Relaxed point defects in BaYCuTe3 (Cmcm)

Each is one defect in a periodic cell, named by the atoms that it adds and removes. Nearby atoms may have rearranged, and its site needn't be the most stable one. Unless it was free, the lattice is the bulk crystal's, which may come from another functional.

One Te vacancy (Ba8Cu8Te23Y8, charge +2), loosely relaxed in r2SCAN+rVV10:
47
Lattice="-6.6148 -7.3948 0 4.4099 0 11.3552 -11.0246 7.3948 0" pbc="T T T"
Te -8.837 5.335 0.643
Te -10.976 -2.026 0.655
Te -2.261 -1.999 0.678
Ba -6.63 3.663 2.744
Te -6.603 -6.386 2.841
Cu -15.437 -0.52 2.794
Te -8.833 0.92 2.805
Te -4.409 0.933 2.819
Te -13.21 0.956 2.827
Ba -11.021 3.645 2.798
Ba -8.86 -3.768 2.928
Ba -4.35 -3.783 2.894
Cu -11.027 -0.588 2.867
Cu -2.172 -0.521 2.853
Cu -6.617 0.291 3.966
Te -8.834 5.318 4.947
Te -11.112 -2.142 4.998
Te -6.593 -2.09 4.971
Te -2.141 -2.085 4.989
Y -13.272 -0.058 5.669
Y -8.942 -0.142 5.708
Y 0.027 -0.031 5.677
Y -4.29 -0.091 5.75
Te -4.421 -5.385 6.339
Te -6.62 1.881 6.251
Te -11.03 1.958 6.271
Te -2.183 2.009 6.343
Ba -2.146 -3.69 8.286
Ba -8.84 3.729 8.318
Ba -4.423 3.682 8.442
Ba -6.626 -3.675 8.484
Te -8.837 -1.04 8.538
Cu -11.03 0.515 8.493
Cu -6.589 0.453 8.46
Cu -2.201 0.498 8.497
Cu 2.239 0.549 8.54
Te -6.619 6.385 8.522
Te -4.363 -1.057 8.605
Te 0.02 -0.969 8.584
Te -4.241 -5.173 10.645
Te -11.035 2.098 10.625
Te -6.745 2.115 10.551
Te -2.206 1.935 10.71
Y -8.889 -0.001 11.347
Y -4.672 0.213 11.276
Y 0.29 0.26 11.282
Y -13.178 0.008 11.35

One Ba vacancy (Ba7Cu8Te24Y8, charge -2), relaxed in r2SCAN+rVV10:
47
Lattice="-6.6148 -7.3948 0 4.4099 0 11.3552 -11.0246 7.3948 0" pbc="T T T"
Y -13.213 -0.042 0.019
Y -8.851 -0.018 0.033
Y -4.438 -0.009 0.034
Y -10.989 7.373 0.008
Te -6.635 -2.076 0.683
Te -11.055 -2.03 0.71
Te -2.195 -2.035 0.7
Te -8.799 5.39 0.681
Te -6.666 -6.364 2.839
Ba -8.97 -3.712 2.841
Ba -4.412 -3.72 2.836
Cu -6.626 -0.568 2.846
Cu -15.434 -0.47 2.825
Cu -10.902 -0.453 2.848
Cu -2.34 -0.468 2.844
Te -4.515 1.04 2.842
Te -13.194 1.052 2.827
Te -8.71 1.067 2.829
Ba -10.888 3.68 2.826
Te -6.636 -2.085 5
Te -11.051 -2.029 4.98
Te -2.192 -2.046 4.976
Te -8.802 5.379 4.966
Y -13.225 -0.041 5.626
Y -8.835 -0.014 5.624
Y -4.427 -0.02 5.658
Y 0.027 -0.03 5.673
Te -2.208 2.016 6.34
Te -4.409 -5.362 6.359
Te -11.023 2.037 6.352
Te -6.602 2.009 6.385
Ba -6.63 -3.685 8.536
Ba -2.205 -3.695 8.512
Te -8.819 -1.007 8.508
Te -4.404 -1.043 8.518
Te 0.009 -1.039 8.523
Cu -11.023 0.503 8.506
Cu -6.594 0.504 8.515
Cu -2.199 0.487 8.495
Cu 2.196 0.495 8.506
Ba -8.793 3.7 8.467
Ba -4.414 3.712 8.512
Te -6.616 6.39 8.503
Te -2.215 2.002 10.622
Te -4.414 -5.384 10.668
Te -11.007 2.041 10.657
Te -6.615 2.042 10.669

One Y vacancy (Ba8Cu8Te24Y7, charge -3), relaxed in r2SCAN+rVV10:
47
Lattice="-6.6148 -7.3948 0 4.4099 0 11.3552 -11.0246 7.3948 0" pbc="T T T"
Y -13.299 0.022 0.05
Te -2.323 -2.063 0.706
Te -11 -2.016 0.71
Te -6.642 -2.02 0.683
Te -8.715 5.338 0.707
Te -6.632 -6.511 2.649
Ba -11.05 3.84 2.691
Ba -8.79 -3.834 2.779
Ba -4.447 -3.825 2.783
Cu -15.4 -0.504 2.839
Cu -6.68 -0.494 2.837
Cu -2.259 -0.533 2.843
Te -4.463 0.998 2.823
Te -8.842 1.062 2.848
Cu -10.996 -0.504 2.862
Te -13.178 1.01 2.919
Ba -6.605 3.719 2.851
Te -2.237 -2.055 5.001
Te -10.978 -2.046 5.011
Te -6.637 -2.037 4.975
Te -8.822 5.357 5.013
Y -0.014 0.049 5.519
Y -8.82 0.021 5.693
Y -4.407 -0.019 5.659
Y -13.214 -0.049 5.833
Te -4.409 -5.355 6.338
Te -2.248 2.048 6.341
Te -6.591 2.035 6.377
Te -10.992 2.057 6.352
Te -0.053 -1.009 8.433
Ba -6.623 -3.72 8.504
Te -4.386 -1.064 8.505
Te -8.767 -0.997 8.529
Cu -10.972 0.533 8.51
Cu -6.55 0.492 8.517
Cu -2.236 0.506 8.49
Cu 2.163 0.507 8.51
Ba -8.777 3.826 8.569
Ba -4.448 3.833 8.577
Ba -2.181 -3.84 8.664
Te -6.598 6.515 8.703
Te -4.514 -5.335 10.642
Te -2.229 2.017 10.64
Te -10.907 2.061 10.648
Te -6.587 2.021 10.668
Y 0.071 -0.021 11.302
Y -4.41 0.001 11.353

One Y vacancy (Ba8Cu8Te24Y7, charge -2, atomic moments summing to 0.7 μB), loosely relaxed in r2SCAN+rVV10:
47
Lattice="-6.6148 -7.3948 0 4.4099 0 11.3552 -11.0246 7.3948 0" pbc="T T T"
Y -13.259 0 0.059
Te -2.323 -2.077 0.661
Te -10.988 -2.037 0.713
Te -6.635 -2.035 0.685
Te -8.717 5.345 0.696
Te -6.654 -6.567 2.609
Ba -11.03 3.832 2.696
Ba -8.791 -3.83 2.795
Ba -4.463 -3.842 2.801
Cu -2.289 -0.572 2.819
Cu -15.395 -0.511 2.833
Cu -6.686 -0.51 2.836
Te -4.468 0.987 2.822
Te -8.842 1.055 2.845
Cu -10.993 -0.507 2.851
Te -13.177 1.003 2.918
Ba -6.609 3.715 2.853
Te -2.238 -2.06 4.993
Te -10.989 -2.039 5.013
Te -6.636 -2.044 4.977
Te -8.815 5.362 5.021
Y -0.014 0.045 5.519
Y -8.816 0.021 5.689
Y -4.413 -0.021 5.663
Y -13.216 -0.043 5.833
Te -4.416 -5.361 6.331
Te -2.242 2.039 6.34
Te -6.592 2.044 6.378
Te -10.989 2.063 6.359
Te -0.053 -1.003 8.433
Ba -6.625 -3.716 8.498
Te -4.387 -1.056 8.508
Te -8.762 -0.986 8.53
Cu -6.544 0.509 8.517
Cu -2.238 0.508 8.501
Cu 2.163 0.512 8.519
Cu -10.941 0.572 8.532
Ba -8.771 3.844 8.551
Ba -4.431 3.831 8.556
Ba -2.197 -3.832 8.657
Te -6.576 6.569 8.745
Te -2.241 2.037 10.64
Te -4.513 -5.347 10.657
Te -6.594 2.037 10.665
Te -10.906 2.078 10.69
Y 0.028 0 11.292
Y -4.409 0.001 11.354

One Cu vacancy (Ba8Cu7Te24Y8, charge -1), relaxed in r2SCAN+rVV10:
47
Lattice="-6.6148 -7.3948 0 4.4099 0 11.3552 -11.0246 7.3948 0" pbc="T T T"
Y -13.225 -0.011 0.015
Y -8.798 -0.016 0.019
Y -4.43 -0.009 0.019
Te -6.613 -2.051 0.599
Te -11.04 -2.036 0.693
Te -2.193 -2.035 0.689
Te -8.824 5.355 0.695
Te -6.588 -6.365 2.834
Ba -8.787 -3.657 2.84
Ba -4.45 -3.609 2.847
Cu -15.439 -0.506 2.846
Cu -11.072 -0.468 2.84
Te -13.276 1.045 2.845
Te -8.865 0.994 2.839
Te -4.346 1.019 2.831
Ba -6.606 3.611 2.834
Ba -11.028 3.661 2.847
Cu -2.175 -0.487 2.852
Te -11.041 -2.036 4.987
Te -2.185 -2.03 5.005
Te -8.815 5.35 4.991
Te -6.622 -2.057 5.081
Y -4.426 -0.016 5.641
Y -13.223 -0.004 5.675
Y -8.812 -0.019 5.657
Y 0.017 0.005 5.672
Te -6.618 2.03 6.348
Te -4.381 -5.363 6.36
Te -11.025 2.028 6.37
Te -2.204 2.017 6.354
Ba -6.607 -3.669 8.474
Te -8.833 -1.012 8.524
Te -4.408 -0.99 8.51
Te 0.023 -1.01 8.509
Cu -11.035 0.5 8.523
Cu -6.626 0.501 8.504
Cu -2.185 0.501 8.513
Cu 2.23 0.496 8.499
Ba -8.817 3.697 8.511
Ba -4.404 3.69 8.5
Te -6.604 6.359 8.517
Ba -2.202 -3.66 8.566
Te -4.422 -5.383 10.653
Te -11.009 2.022 10.678
Te -6.614 2.026 10.663
Te -2.197 2.041 10.659
Y -2.208 -7.391 11.353

One interstitial Te atom (Ba8Cu8Te25Y8, charge -2), relaxed in r2SCAN+rVV10:
49
Lattice="-6.6148 -7.3948 0 4.4099 0 11.3552 -11.0246 7.3948 0" pbc="T T T"
Y -6.665 -7.167 0.026
Y -8.804 0.212 0.049
Y -13.274 0.066 0.064
Te -8.721 3.229 0.352
Te -6.633 -2.033 0.645
Te -2.048 -2.066 0.689
Te -11.095 -1.994 0.672
Te -8.925 6.131 1.251
Ba -4.381 -3.683 2.732
Ba -8.899 -3.562 2.775
Cu -6.548 -0.568 2.828
Cu -2.172 -0.517 2.822
Te -4.393 0.973 2.817
Te -6.748 -6.178 2.948
Cu -11.113 -0.594 2.888
Ba -6.623 3.643 2.869
Ba -10.879 3.721 2.898
Te -8.824 0.778 3.019
Te -13.093 1.163 2.973
Cu -15.427 0.019 3.46
Te -6.597 -2.15 4.987
Te -2.198 -2.081 4.964
Te -11.097 -2.125 5.063
Te -8.766 5.372 5.112
Y -4.42 -0.1 5.663
Y -0.012 -0.029 5.694
Y -8.865 -0.173 5.81
Y -13.182 0 5.779
Te -2.219 1.977 6.24
Te -6.667 1.908 6.253
Te -4.39 -5.404 6.405
Te -10.974 1.994 6.398
Cu -2.147 0.285 8.212
Cu -6.827 0.235 8.268
Ba -6.611 -3.665 8.386
Ba -4.431 3.412 8.396
Ba -8.794 3.716 8.425
Ba -2.203 -3.668 8.503
Te 0.074 -1.135 8.467
Te -4.436 -1.021 8.545
Te -8.986 -1.218 8.626
Cu -11.004 0.504 8.565
Cu 2.281 0.454 8.555
Te -6.543 6.347 8.627
Te -1.837 1.741 10.311
Te -6.866 1.821 10.304
Te -4.466 -5.287 10.626
Te -11.029 2.178 10.613
Y 0.1 -0.147 11.342

One interstitial Ba atom (Ba9Cu8Te24Y8, charge +2), relaxed in r2SCAN+rVV10:
49
Lattice="-6.6148 -7.3948 0 4.4099 0 11.3552 -11.0246 7.3948 0" pbc="T T T"
Y -8.795 -0.182 0.003
Y -4.259 -0.195 0.137
Y -13.252 0.074 0.073
Y -6.658 -7.312 0.162
Te -11.137 -2.119 0.564
Te -6.587 -2.128 0.728
Te -2.046 -2.15 0.813
Te -8.818 5.752 1.402
Cu -11.074 -0.246 2.349
Ba -8.846 -3.768 2.753
Te -8.812 1.001 2.774
Ba -4.421 -3.701 2.914
Cu -6.653 -0.593 2.886
Cu -2.158 -0.591 2.944
Te -4.392 0.891 2.926
Te -13.214 1.165 2.927
Ba -6.593 3.533 2.86
Te -6.659 -6.341 3.033
Ba -10.976 3.678 3.154
Cu -15.399 -0.172 3.507
Te -11.108 -1.734 4.466
Te -6.719 -2.143 5.03
Te -2.201 -2.111 5.12
Te -8.683 5.297 5.247
Y -8.877 -0.064 5.617
Y -4.451 -0.179 5.712
Y 0.049 -0.121 5.815
Y -13.26 0.107 5.81
Te -6.753 1.842 6.288
Te -2.167 1.85 6.41
Te -4.429 -5.383 6.502
Te -10.985 2.002 6.467
Ba -4.52 3.974 7.017
Te -8.877 -1.098 8.529
Te -4.442 -1.13 8.536
Cu -6.61 0.368 8.462
Ba -6.652 -3.777 8.569
Ba -2.194 -3.704 8.598
Te 0.016 -1.068 8.639
Cu -2.278 0.396 8.582
Cu 2.234 0.43 8.608
Cu -11.012 0.457 8.619
Ba -8.807 3.683 8.599
Te -6.546 6.303 8.667
Ba -4.236 4.029 10.272
Te -6.624 1.878 10.608
Te -4.423 -5.401 10.736
Te -11.035 2.038 10.737
Te -2.038 1.77 10.816

One interstitial Y atom (Ba8Cu8Te24Y9, charge +3), loosely relaxed in r2SCAN+rVV10:
49
Lattice="-6.6148 -7.3948 0 4.4099 0 11.3552 -11.0246 7.3948 0" pbc="T T T"
Y -4.271 -0.155 0.017
Y -13.244 0.021 0.037
Y -8.789 2.858 0.509
Te -11.164 -2.17 0.708
Te -6.529 -2.157 0.694
Te -2.098 -2.115 0.75
Te -8.868 5.641 1.009
Te -8.82 0.966 2.712
Te -4.45 1.02 2.749
Ba -8.81 -3.77 2.845
Cu -6.568 -0.552 2.784
Cu -11.076 -0.533 2.755
Te -6.627 -6.383 2.87
Ba -4.386 -3.752 2.923
Cu -2.248 -0.521 2.86
Te -13.16 1.054 2.87
Cu -15.387 -0.299 3.228
Ba -6.52 3.761 3.221
Ba -11.111 3.789 3.283
Te -6.658 -2.01 4.95
Te -10.954 -1.915 4.994
Te -2.27 -1.957 5.076
Te -8.774 5.41 5.183
Y -4.468 0.035 5.573
Y -8.792 0.03 5.718
Y 0.016 0.048 5.705
Y -13.2 0.089 5.76
Te -2.21 2.04 6.235
Te -6.67 2.054 6.314
Te -4.39 -5.329 6.372
Te -10.967 2.058 6.419
Ba -4.413 3.787 8.113
Cu -2.262 0.375 8.228
Cu -6.588 0.34 8.279
Ba -6.639 -3.71 8.404
Te -4.422 -1.106 8.374
Ba -2.184 -3.708 8.54
Te -8.824 -1.011 8.546
Te -0.006 -0.99 8.511
Cu 2.233 0.528 8.529
Cu -10.985 0.534 8.582
Ba -8.825 3.804 8.561
Te -6.572 6.42 8.583
Te -2.176 1.809 10.441
Te -6.606 1.869 10.42
Te -4.493 -5.321 10.668
Te -10.997 2.04 10.73
Y -4.423 -0.503 11.242
Y -2.323 -7.256 11.351

One interstitial Y atom (Ba8Cu8Te24Y9, charge +2, atomic moments summing to 0.7 μB), loosely relaxed in r2SCAN+rVV10:
49
Lattice="-6.6148 -7.3948 0 4.4099 0 11.3552 -11.0246 7.3948 0" pbc="T T T"
Y -4.306 -0.151 0.026
Y -13.228 -0.009 0.034
Y -8.788 2.843 0.46
Te -11.175 -2.187 0.705
Te -6.536 -2.161 0.692
Te -2.105 -2.109 0.753
Te -8.871 5.619 1.026
Cu -11.073 -0.543 2.746
Ba -8.826 -3.748 2.827
Cu -6.576 -0.549 2.777
Te -8.827 0.99 2.751
Te -4.442 1.018 2.771
Te -6.628 -6.37 2.869
Ba -4.385 -3.744 2.899
Cu -2.243 -0.518 2.864
Te -13.156 1.062 2.867
Cu -15.383 -0.287 3.221
Ba -6.511 3.751 3.221
Ba -11.1 3.787 3.275
Te -6.658 -2.019 4.947
Te -10.965 -1.935 4.994
Te -2.264 -1.968 5.071
Te -8.773 5.414 5.18
Y -4.464 0.021 5.601
Y -8.803 0.025 5.697
Y -13.193 0.084 5.748
Y 0.012 0.051 5.706
Te -2.208 2.054 6.239
Te -6.666 2.056 6.315
Te -4.383 -5.326 6.384
Te -10.975 2.067 6.425
Ba -4.408 3.778 8.093
Cu -2.248 0.376 8.233
Cu -6.596 0.335 8.282
Ba -6.614 -3.681 8.418
Te -4.415 -1.093 8.401
Te -8.839 -1.025 8.528
Te 0.003 -1.003 8.507
Cu 2.238 0.515 8.529
Ba -8.845 3.799 8.545
Ba -2.186 -3.694 8.561
Cu -10.994 0.522 8.576
Te -6.573 6.404 8.569
Te -2.126 1.819 10.43
Te -6.646 1.877 10.413
Te -4.475 -5.336 10.669
Te -10.998 2.029 10.725
Y -4.44 -0.405 11.31
Y -2.306 -7.282 11.354

Te in place of one Ba atom (Ba7Cu8Te25Y8, charge +2), relaxed in r2SCAN+rVV10:
48
Lattice="-6.6148 -7.3948 0 4.4099 0 11.3552 -11.0246 7.3948 0" pbc="T T T"
Y -13.225 0.032 0.08
Te -6.621 -2.016 0.599
Te -2.24 -1.974 0.684
Te -8.711 5.354 0.699
Te -10.924 -1.844 0.774
Ba -8.884 -3.763 2.716
Ba -10.99 3.741 2.712
Te -6.607 -6.435 2.83
Ba -4.46 -3.698 2.755
Cu -6.685 -0.575 2.787
Cu -15.387 -0.534 2.839
Te -4.552 1.046 2.807
Cu -11.243 -0.536 2.945
Cu -2.263 -0.485 2.86
Te -8.81 1.021 2.863
Te -13.252 1.103 2.876
Te -6.927 3.226 3.782
Te -8.697 5.275 4.931
Te -11.137 -2.141 4.951
Te -6.665 -2.086 4.95
Te -2.182 -2.096 4.951
Y -4.365 -0.127 5.548
Y -8.93 -0.172 5.686
Y -13.176 0.053 5.689
Y -0.126 0.066 5.676
Te -4.438 -5.415 6.293
Te -10.955 2.037 6.322
Te -2.282 2.043 6.296
Te -6.655 1.928 6.358
Ba -6.574 -3.674 8.427
Te -4.382 -0.953 8.443
Ba -2.226 -3.724 8.478
Te -8.802 -0.974 8.55
Te -0.035 -1.014 8.457
Cu -11.029 0.532 8.478
Cu 2.178 0.485 8.465
Cu -2.175 0.607 8.511
Ba -4.393 3.77 8.527
Te -6.61 6.395 8.496
Ba -8.845 3.764 8.571
Cu -6.585 0.304 8.824
Te -4.406 -5.359 10.622
Te -6.593 2.107 10.626
Te -2.139 2.15 10.633
Te -11.019 2.049 10.652
Y -13.192 -0.011 11.339
Y -0.012 0.047 11.279
Y -4.28 0.097 11.255

Te in place of one Ba atom (Ba7Cu8Te25Y8, charge -2), relaxed in r2SCAN+rVV10:
48
Lattice="-6.6148 -7.3948 0 4.4099 0 11.3552 -11.0246 7.3948 0" pbc="T T T"
Y -6.589 -7.299 0.011
Y -4.395 -0.008 0.008
Y -13.191 0.043 0.053
Te -6.576 -2.101 0.628
Te -8.821 5.573 0.613
Te -11.044 -2.017 0.681
Te -2.136 -1.997 0.674
Te -6.648 -6.279 2.842
Ba -4.37 -3.66 2.821
Cu -15.452 -0.403 2.841
Cu -2.285 -0.445 2.827
Te -8.829 0.627 2.823
Te -4.478 1.004 2.815
Te -7.539 3.05 2.832
Ba -10.799 3.697 2.817
Ba -8.966 -3.689 2.852
Cu -11.377 -0.685 2.87
Cu -6.483 -0.714 2.854
Te -13.224 1.112 2.86
Te -2.128 -2.024 4.962
Te -6.586 -2.118 5.054
Te -11.029 -2.013 5.051
Te -8.807 5.545 5.058
Y -4.377 -0.021 5.605
Y -13.197 0.03 5.672
Y 0.031 0.056 5.667
Y -8.755 -0.018 5.768
Te -10.934 2.067 6.335
Te -4.361 -5.296 6.382
Te -6.548 1.994 6.415
Te -2.213 2.045 6.353
Ba -6.611 -3.714 8.524
Ba -2.14 -3.678 8.497
Te -4.376 -1.081 8.45
Te 0.051 -0.997 8.501
Cu -6.528 0.516 8.543
Cu -2.196 0.483 8.494
Cu 2.246 0.54 8.511
Cu -10.939 0.552 8.498
Ba -4.38 3.74 8.522
Ba -8.738 3.759 8.463
Te -6.559 6.451 8.527
Te -8.766 -1.002 8.577
Te -2.189 1.986 10.609
Te -10.952 2.115 10.627
Te -4.418 -5.316 10.656
Te -6.54 2.066 10.687
Y -4.374 -0.041 11.231

Te in place of one Ba atom (Ba7Cu8Te25Y8, charge -4), loosely relaxed in r2SCAN+rVV10:
48
Lattice="-6.6148 -7.3948 0 4.4099 0 11.3552 -11.0246 7.3948 0" pbc="T T T"
Y -17.601 0.012 0.027
Y -4.437 -0.125 0.054
Y -8.843 0.007 0.076
Te -2.115 -2.124 0.614
Te -11.108 -1.839 0.596
Te -8.768 5.503 0.65
Te -6.723 -2.147 0.678
Ba -9.346 -3.767 2.841
Ba -4.45 -3.672 2.831
Cu -2.276 -0.754 2.839
Cu -15.472 -0.39 2.822
Cu -10.832 -0.378 2.837
Te -13.184 1.141 2.823
Te -8.638 1.116 2.836
Te -6.157 3.526 2.825
Ba -10.785 3.707 2.806
Te -6.734 -6.337 2.853
Cu -6.734 -0.695 2.855
Te -4.455 0.661 2.865
Te -6.727 -2.163 5.024
Te -8.767 5.482 4.986
Te -2.12 -2.163 5.052
Te -11.073 -1.817 5.087
Y -8.806 0.024 5.612
Y -4.431 -0.154 5.689
Y 0.016 -0.043 5.669
Y -13.214 0.104 5.655
Te -6.536 1.999 6.314
Te -4.472 -5.317 6.394
Te -2.251 1.942 6.366
Te -10.99 2.115 6.365
Ba -8.735 3.719 8.395
Ba -2.235 -3.694 8.512
Te 0.009 -1.056 8.522
Te -8.803 -0.969 8.502
Cu -10.985 0.546 8.488
Cu -6.579 0.541 8.481
Cu 2.185 0.495 8.507
Ba -4.376 3.72 8.473
Te -6.59 6.45 8.506
Ba -6.69 -3.701 8.596
Te -4.442 -1.073 8.559
Cu -2.227 0.463 8.558
Te -11.033 2.121 10.62
Te -6.562 2.125 10.613
Te -4.472 -5.407 10.686
Te -2.186 1.974 10.679
Y -8.79 0.118 11.321

Te in place of one Ba atom (Ba7Cu8Te25Y8, charge +1, atomic moments summing to 0.6 μB), relaxed in r2SCAN+rVV10:
48
Lattice="-6.6148 -7.3948 0 4.4099 0 11.3552 -11.0246 7.3948 0" pbc="T T T"
Y -13.224 -0.002 0.061
Te -6.63 -2.022 0.648
Te -2.247 -1.973 0.686
Te -8.792 5.392 0.652
Te -10.966 -1.922 0.757
Ba -8.898 -3.762 2.744
Ba -10.996 3.727 2.71
Te -6.623 -6.403 2.831
Ba -4.448 -3.701 2.781
Cu -6.65 -0.563 2.833
Cu -15.438 -0.504 2.803
Te -4.546 1.049 2.844
Cu -11.223 -0.53 2.894
Cu -2.256 -0.469 2.855
Te -13.25 1.095 2.86
Te -8.683 1.138 2.893
Te -6.824 3.411 3.489
Te -11.092 -2.098 4.927
Te -8.654 5.248 4.854
Te -6.67 -2.101 4.977
Te -2.196 -2.075 4.951
Y -4.419 -0.096 5.639
Y -8.839 -0.081 5.723
Y -13.166 0.039 5.673
Y -0.113 0.046 5.676
Te -4.438 -5.425 6.302
Te -10.971 2.037 6.332
Te -2.263 2.015 6.322
Te -6.62 1.926 6.455
Ba -6.6 -3.697 8.466
Ba -2.222 -3.73 8.48
Te -4.394 -1.015 8.512
Te -0.01 -1.037 8.472
Cu -11.029 0.513 8.478
Cu -2.188 0.54 8.517
Cu 2.19 0.482 8.481
Ba -4.417 3.727 8.538
Te -6.617 6.385 8.489
Te -8.823 -1.018 8.552
Cu -6.607 0.424 8.629
Ba -8.821 3.719 8.552
Te -4.428 -5.36 10.632
Te -11.024 2.044 10.646
Te -2.179 2.09 10.635
Te -6.608 2.057 10.67
Y -13.218 0.009 11.327
Y -0.032 0.041 11.316
Y -4.348 0.057 11.324

Te in place of one Ba atom (Ba7Cu8Te25Y8, charge -1, atomic moments summing to 0.6 μB), loosely relaxed in r2SCAN+rVV10:
48
Lattice="-6.6148 -7.3948 0 4.4099 0 11.3552 -11.0246 7.3948 0" pbc="T T T"
Y -6.582 -7.335 0.02
Y -4.39 -0.016 0.006
Y -13.157 0.035 0.052
Te -6.585 -2.108 0.625
Te -8.777 5.479 0.647
Te -10.994 -1.998 0.697
Te -2.146 -2.018 0.676
Te -6.642 -6.32 2.847
Ba -8.949 -3.716 2.845
Ba -4.386 -3.679 2.824
Cu -6.508 -0.688 2.831
Cu -15.463 -0.462 2.84
Cu -2.294 -0.465 2.826
Te -8.788 0.728 2.803
Te -4.484 1.007 2.8
Cu -11.367 -0.67 2.866
Te -13.242 1.093 2.86
Te -7.549 3.219 2.867
Ba -10.897 3.72 2.859
Te -6.594 -2.1 5.029
Te -11.006 -2.004 5.025
Te -2.155 -2.015 4.981
Te -8.791 5.528 5.078
Y -4.385 -0.004 5.585
Y -13.166 0.041 5.684
Y 0.02 0.06 5.684
Y -8.758 -0.03 5.777
Te -6.576 2.027 6.347
Te -10.93 2.07 6.344
Te -4.357 -5.309 6.38
Te -2.21 2.047 6.356
Te -4.384 -1.057 8.422
Ba -6.601 -3.713 8.525
Ba -2.14 -3.689 8.512
Te 0.036 -0.997 8.507
Cu -10.947 0.539 8.497
Cu -6.557 0.528 8.494
Cu -2.205 0.502 8.515
Cu 2.245 0.53 8.508
Ba -4.371 3.739 8.494
Ba -8.749 3.756 8.497
Te -6.557 6.434 8.533
Te -8.764 -1.005 8.578
Te -2.187 2.02 10.642
Te -10.952 2.071 10.649
Te -4.396 -5.347 10.668
Te -6.533 2.051 10.661
Y -4.345 -0.044 11.2

Te in place of one Ba atom (Ba7Cu8Te25Y8, charge -3, atomic moments summing to 0.6 μB), loosely relaxed in r2SCAN+rVV10:
48
Lattice="-6.6148 -7.3948 0 4.4099 0 11.3552 -11.0246 7.3948 0" pbc="T T T"
Y -4.462 -0.08 0
Y -17.603 0.007 0.022
Y -13.198 0.071 0.004
Y -8.83 0.038 0.053
Te -2.156 -2.08 0.636
Te -11.035 -1.848 0.577
Te -6.717 -2.124 0.654
Te -8.783 5.462 0.673
Te -6.701 -6.324 2.843
Ba -9.23 -3.767 2.848
Ba -4.455 -3.648 2.823
Cu -2.189 -0.652 2.836
Cu -15.459 -0.409 2.82
Cu -10.897 -0.426 2.843
Te -13.21 1.129 2.831
Te -8.723 1.059 2.844
Te -6.006 3.402 2.847
Ba -10.838 3.697 2.807
Cu -6.783 -0.703 2.852
Te -4.496 0.674 2.853
Te -6.71 -2.145 5.038
Te -2.158 -2.121 5.021
Te -8.782 5.445 4.967
Te -11.017 -1.839 5.12
Y -13.214 0.057 5.64
Y -4.437 -0.12 5.716
Y -8.79 0.042 5.653
Y 0.015 -0.032 5.656
Te -2.249 1.97 6.335
Te -4.453 -5.331 6.381
Te -6.544 2.011 6.355
Te -11.008 2.108 6.366
Ba -8.757 3.722 8.421
Ba -2.238 -3.698 8.524
Te -0.004 -1.061 8.502
Te -8.811 -0.969 8.529
Cu -10.998 0.547 8.498
Cu -6.585 0.54 8.502
Cu -2.224 0.479 8.513
Cu 2.169 0.498 8.511
Ba -4.386 3.739 8.479
Te -6.608 6.444 8.505
Ba -6.681 -3.69 8.561
Te -4.433 -1.059 8.558
Te -2.198 1.993 10.63
Te -11.023 2.104 10.639
Te -6.585 2.121 10.636
Te -4.473 -5.401 10.683

Te in place of one Y atom (Ba8Cu8Te25Y7, charge +1), relaxed in r2SCAN+rVV10:
48
Lattice="-6.6148 -7.3948 0 4.4099 0 11.3552 -11.0246 7.3948 0" pbc="T T T"
Y -13.166 0.004 0.013
Y -8.821 -0.004 0.01
Y -4.477 -0.016 0.002
Te -0.002 -0.006 0.013
Te -2.173 -2.025 0.626
Te -11.023 -2.057 0.713
Te -6.629 -2.066 0.695
Te -8.843 5.427 0.691
Te -6.636 -6.45 2.8
Cu -6.636 -0.522 2.842
Te -13.208 1.024 2.849
Te -8.826 1.008 2.847
Te -4.431 0.984 2.837
Ba -8.831 -3.742 2.866
Ba -4.422 -3.733 2.868
Cu -2.29 -0.571 2.879
Cu -15.362 -0.521 2.92
Cu -11.025 -0.516 2.867
Ba -11.016 3.694 2.883
Ba -6.615 3.666 2.894
Te -2.225 -2.076 5.018
Te -11.03 -2.029 5.038
Te -6.631 -2.041 5.005
Te -8.788 5.356 5.056
Y -13.217 0.035 5.67
Y -8.816 0.005 5.687
Y -4.415 -0.022 5.687
Y -0.016 -0.048 5.703
Te -4.447 -5.368 6.319
Te -2.203 2.012 6.332
Te -6.597 2.027 6.366
Te -11.008 2.055 6.356
Cu 2.137 0.506 8.45
Ba -6.621 -3.68 8.475
Ba -2.214 -3.709 8.489
Te -8.804 -0.998 8.534
Te -4.409 -1.023 8.531
Te -0.023 -1.039 8.519
Cu -10.953 0.549 8.492
Cu -6.597 0.506 8.53
Cu -2.207 0.502 8.504
Ba -8.821 3.713 8.503
Ba -4.392 3.723 8.509
Te -6.601 6.433 8.573
Te -4.384 -5.435 10.683
Te -2.209 2.044 10.66
Te -6.604 2.05 10.677
Te -11.061 2.011 10.753

Te in place of one Y atom (Ba8Cu8Te25Y7, charge -1), loosely relaxed in r2SCAN+rVV10:
48
Lattice="-6.6148 -7.3948 0 4.4099 0 11.3552 -11.0246 7.3948 0" pbc="T T T"
Te -2.61 -2.179 0.565
Te -8.404 5.28 0.636
Te -11.025 -1.969 0.675
Te -6.644 -1.995 0.672
Te -11.081 6.514 0.916
Ba -8.851 -3.68 2.707
Cu -2.328 -0.591 2.722
Ba -11.018 3.662 2.742
Cu -15.312 -0.541 2.772
Cu -11.005 -0.48 2.839
Cu -6.626 -0.494 2.827
Te -8.806 1.03 2.829
Te -4.419 1.009 2.838
Te -6.658 -6.334 2.95
Ba -4.46 -3.766 2.875
Te -13.205 1.025 2.912
Ba -6.544 3.656 2.953
Te -2.213 -2.058 4.923
Te -10.98 -2.021 5.004
Te -6.646 -2.035 4.973
Te -8.832 5.36 4.955
Y -8.818 0.038 5.685
Y -4.404 -0.031 5.673
Y -0.013 -0.062 5.771
Y -13.22 -0.044 5.804
Te -4.442 -5.393 6.347
Te -11.025 2.048 6.341
Te -6.575 2.037 6.341
Te -2.206 2.029 6.298
Ba -8.794 3.774 8.446
Ba -4.41 3.868 8.418
Ba -6.624 -3.66 8.489
Te -0.088 -1.068 8.535
Te -4.373 -1.039 8.501
Te -8.754 -0.931 8.527
Cu -10.99 0.546 8.53
Cu -6.523 0.537 8.518
Cu -2.206 0.535 8.455
Cu 2.116 0.479 8.523
Ba -2.217 -3.86 8.649
Te -6.618 6.489 8.651
Te -4.532 -5.338 10.645
Te -6.526 2.146 10.629
Te -2.284 2.095 10.583
Te -10.94 2.09 10.68
Y -4.413 0.03 11.329
Y -0.081 0.139 11.302
Y -8.758 0.184 11.348
